Relaxed structures: ScSi on CdTe(001)

The contact is strained to fit the semiconductor's face, in one or more orientations, and the learned potential PET-MAD chose the terminations. DFT then relaxed each cell, with the semiconductor's middle held.

A periodic cell with two interfaces (Cd35Sc47Si36Te42), relaxed in r2SCAN:
160
Lattice="4.6391 9.2781 0 -9.2781 4.6391 0 2.9668 -0.5362 38.6876" pbc="T T T"
Cd -2.32 2.32 0
Cd -6.959 6.959 0
Cd -2.32 6.959 0
Cd 2.319 6.959 0
Cd -2.32 11.598 0
Te -6.959 4.639 1.64
Te -2.32 4.639 1.64
Te 2.32 4.639 1.64
Te -2.32 9.278 1.64
Te 2.32 9.278 1.64
Cd -4.639 4.639 3.28
Cd 0 4.639 3.28
Cd -4.639 9.278 3.28
Cd 0 9.278 3.28
Cd 4.639 9.278 3.28
Te 0 2.32 4.92
Te -4.639 6.959 4.92
Te 0 6.959 4.92
Te -4.639 11.598 4.92
Te 0 11.598 4.92
Cd -2.322 2.524 6.503
Cd -6.957 6.606 6.506
Cd 2.322 6.966 6.458
Cd -2.323 11.551 6.628
Cd -2.33 7.039 6.676
Te 2.596 4.507 7.849
Te 2.157 9.373 7.943
Te -2.5 9.312 8.347
Te -6.761 4.536 8.398
Te -2.618 4.627 8.386
Cd 0.067 4.759 8.783
Cd 4.571 9.074 9.172
Cd -0.072 9.629 9.777
Cd -5.424 9.466 10.414
Te 0.266 6.905 10.643
Cd -2.253 4.717 11.604
Te 0.82 3.36 11.728
Te -4.93 6.399 11.73
Te 3.467 8.23 11.796
Te -2.715 11.064 11.832
Te 0.906 11.178 11.977
Sc 2.173 5.798 12.83
Sc -6.048 4.07 13.01
Sc -4.019 8.856 13.006
Sc -0.973 7.252 13.066
Sc -0.187 1.19 13.153
Sc -6.65 7.358 14.025
Sc 1.803 9.084 14.019
Sc -0.536 4.296 14.134
Sc -1.113 10.477 14.112
Sc -4.273 12.018 14.105
Sc -3.531 5.797 14.181
Si -7.699 5.14 15.034
Si 3.803 5.183 15.023
Si 0.78 6.751 15.024
Si -1.652 2.12 15.147
Si -2.369 8.284 15.096
Si -4.567 3.566 15.156
Si 1.62 4.635 15.706
Si -4.577 7.729 15.738
Si 3.957 9.289 15.733
Si -1.434 6.202 15.765
Si -2.175 12.342 15.765
Si 0.867 10.775 15.877
Sc 0.544 2.395 16.791
Sc -5.648 5.492 16.828
Sc 2.842 7.067 16.797
Sc -0.245 8.584 16.834
Sc -3.344 10.146 16.806
Sc -2.545 3.98 16.913
Sc 3.269 4.069 17.845
Sc 5.609 8.682 17.839
Sc 0.213 5.604 17.863
Sc -2.913 7.158 17.864
Sc 2.532 10.233 17.899
Sc -0.58 11.787 17.906
Si 2.184 1.852 18.93
Si 4.496 6.477 18.931
Si 1.405 8.016 18.947
Si -1.701 9.566 18.942
Si -0.88 3.386 18.961
Si -4.013 4.953 18.978
Si -0.01 1.279 19.564
Si -3.105 2.851 19.583
Si -6.229 4.393 19.576
Si 2.3 5.924 19.585
Si -0.806 7.479 19.573
Si -3.91 9.02 19.576
Sc 3.515 8.343 20.645
Sc 0.403 9.913 20.642
Sc 1.21 3.708 20.674
Sc -1.892 5.263 20.662
Sc -5.032 6.826 20.676
Sc -2.681 11.444 20.655
Sc 1.604 0.73 21.7
Sc -1.448 2.253 21.671
Sc -4.581 3.825 21.684
Sc 3.965 5.354 21.715
Sc 0.843 6.926 21.685
Sc -2.254 8.453 21.69
Si 2.046 9.302 22.735
Si -0.213 4.685 22.784
Si -3.385 6.228 22.769
Si 5.158 7.766 22.771
Si -1.027 10.902 22.76
Si 2.825 3.183 22.863
Si -2.453 4.126 23.34
Si -5.608 5.696 23.398
Si 2.954 7.206 23.369
Si -0.171 8.825 23.422
Si 0.615 2.598 23.455
Si -3.19 10.307 23.494
Sc -1.228 6.576 24.308
Sc 4.09 9.698 24.405
Sc 1.124 11.189 24.407
Sc -2.058 12.749 24.443
Sc -4.312 8.066 24.536
Sc 1.84 5.05 24.641
Sc -4.017 4.963 25.35
Sc 1.514 8.128 25.366
Sc 2.229 1.953 25.518
Sc -0.888 3.682 25.486
Sc 4.576 6.666 25.48
Sc -1.575 9.626 25.732
Te -0.413 12.038 26.727
Te 5.527 9.006 26.785
Te -2.108 6.103 26.922
Cd 2.663 10.556 27.126
Te -4.068 9.184 27.334
Te 1.173 3.804 27.461
Cd 2.48 6.444 27.587
Te 0.504 8.657 27.892
Cd -1.322 4.262 29.158
Cd -1.905 8.947 29.408
Cd 3.253 4.01 29.796
Te -1.648 1.73 30.231
Te 3.009 1.399 30.391
Te 3.047 6.648 30.495
Te -1.682 11.451 30.48
Te -1.706 6.51 30.797
Cd 0.693 1.772 32.017
Cd 0.646 11.062 32.016
Cd -4.193 6.395 32.213
Cd 0.777 6.43 32.182
Cd 5.442 6.429 32.167
Te -3.992 4.103 33.767
Te 0.647 4.103 33.767
Te -3.992 8.742 33.767
Te 0.647 8.742 33.767
Te 5.286 8.742 33.767
Cd -6.311 4.103 35.407
Cd -1.672 4.103 35.407
Cd 2.967 4.103 35.407
Cd -1.672 8.742 35.407
Cd 2.967 8.742 35.407
Te -1.672 1.783 37.047
Te 2.967 1.783 37.047
Te -1.672 6.422 37.047
Te 2.967 6.422 37.047
Te -1.672 11.062 37.047

A periodic cell with two interfaces (Cd35Sc41Si35Te42), relaxed in r2SCAN:
153
Lattice="4.6391 9.2781 0 -9.2781 4.6391 0 0.6285 -1.6042 37.7199" pbc="T T T"
Cd -2.32 2.32 0
Cd -6.959 6.959 0
Cd -2.32 6.959 0
Cd 2.319 6.959 0
Cd -2.32 11.598 0
Te -6.959 4.639 1.64
Te -2.32 4.639 1.64
Te 2.32 4.639 1.64
Te -2.319 9.278 1.64
Te 2.319 9.278 1.64
Cd 0 0 3.28
Cd -4.639 4.639 3.28
Cd 0 4.639 3.28
Cd -4.639 9.278 3.28
Cd 0 9.278 3.28
Te -4.639 2.32 4.92
Te 0 2.32 4.92
Te -4.639 6.959 4.92
Te 0 6.959 4.92
Te -4.639 11.598 4.92
Cd 2.31 6.891 6.547
Cd -6.981 7.041 6.544
Cd -2.32 11.558 6.466
Cd -2.315 2.423 6.576
Cd -2.298 6.771 6.6
Te -6.919 4.621 8.007
Te -2.282 9.254 8.097
Te 2.213 9.277 8.14
Te -2.047 4.571 8.397
Te 2.187 4.71 8.426
Cd 4.668 8.662 9.534
Cd -4.55 4.556 9.583
Cd -4.562 9.008 9.699
Cd -0.123 9.867 9.9
Sc 1.735 6.415 10.903
Cd -0.098 3.955 11.095
Te -4.639 6.752 11.52
Te -4.59 11.181 11.536
Te -8.228 5.795 11.577
Te -1.055 7.61 11.573
Te -5.314 2.842 11.691
Te 2.249 9.091 11.864
Si -1.737 3.799 13.226
Si 1.739 4.959 13.17
Sc -6.656 7.071 13.534
Sc -3.261 8.415 13.477
Sc 0.034 9.731 13.459
Sc -0.88 1.288 13.653
Sc -7.543 3.599 13.671
Sc -4.082 4.918 13.86
Sc -0.601 6.195 14.016
Sc 2.892 7.284 14.009
Si 0.292 3.581 14.46
Si -5.553 9.333 14.496
Si -3.151 2.437 14.558
Si -2.14 10.501 14.621
Si -6.185 5.335 15.577
Si -2.729 6.636 15.641
Si 0.78 7.838 15.694
Si 4.349 8.873 15.659
Sc -5.268 2.774 16.173
Sc -1.755 3.993 16.202
Sc 1.679 5.151 16.19
Sc -4.175 10.886 16.223
Sc -2.614 0.823 16.615
Sc 0.84 1.951 16.595
Sc -5.071 7.711 16.584
Sc -1.556 8.925 16.625
Si -4.126 5.101 16.911
Si -7.58 3.909 16.972
Si -0.653 6.306 16.961
Si 2.834 7.461 16.974
Si 2.188 3.564 18.344
Si -1.236 2.408 18.351
Si -3.647 9.344 18.372
Si -0.122 10.527 18.351
Sc -0.36 -0.265 18.727
Sc -6.185 5.505 18.7
Sc -2.748 6.681 18.706
Sc 0.751 7.873 18.721
Sc -3.574 3.566 19.194
Sc -0.112 4.743 19.216
Sc 3.325 5.895 19.229
Sc -2.464 11.66 19.218
Si -2.694 0.917 19.53
Si 0.802 2.05 19.582
Si -5.068 7.842 19.572
Si -1.591 9.018 19.552
Si -5.668 3.939 20.965
Si -2.185 5.126 20.975
Si 1.258 6.335 20.959
Si -4.511 12.105 20.987
Sc -1.232 2.545 21.3
Sc 2.149 3.675 21.34
Sc -3.73 9.433 21.336
Sc -0.154 10.616 21.275
Sc -4.532 6.249 21.708
Sc -1.094 7.45 21.694
Sc 2.449 8.649 21.679
Sc -7.944 5.144 21.797
Si -3.573 3.61 22.238
Si 3.235 6.057 22.3
Si -2.481 11.718 22.293
Si -0.134 4.908 22.356
Si 0.345 8.999 23.228
Si -0.814 0.939 23.287
Si -3.155 7.761 23.381
Si -6.488 6.781 23.472
Sc -5.593 4.051 23.928
Sc 4.639 7.692 23.995
Sc -2.235 5.26 24.073
Sc 1.136 6.729 24.336
Sc -5.32 9.036 24.319
Sc 0.413 3.123 24.392
Sc -1.844 9.789 24.43
Sc -2.969 1.43 24.686
Si -4.554 6.491 24.834
Te -7.8 5.234 25.3
Te -1.335 7.378 26.13
Te -5.432 2.353 26.219
Te 2.761 8.417 26.216
Te 2.012 4.654 26.289
Te -1.722 3.44 26.362
Cd -4.047 10.775 26.576
Cd -4.089 7.432 27.328
Cd 0.736 7.552 28.041
Cd 0.509 3.055 28.26
Cd -3.796 2.987 28.439
Te 0.655 0.511 29.312
Te -4.014 9.773 29.277
Te -4.106 5.496 29.511
Te 0.586 5.383 29.827
Te 0.7 9.852 29.759
Cd 3.104 5.348 31.141
Cd -6.498 5.372 31.132
Cd -1.809 9.992 31.109
Cd -1.453 0.711 31.162
Cd -1.856 5.374 31.223
Te -6.33 3.035 32.799
Te -1.691 3.035 32.799
Te -6.33 7.674 32.799
Te -1.691 7.674 32.799
Te 2.948 7.674 32.799
Cd -4.011 3.035 34.44
Cd 0.629 3.035 34.44
Cd -4.011 7.674 34.44
Cd 0.629 7.674 34.44
Cd -4.011 12.313 34.44
Te 0.629 0.715 36.08
Te -4.011 5.354 36.08
Te 0.629 5.354 36.08
Te -4.011 9.993 36.08
Te 0.629 9.993 36.08
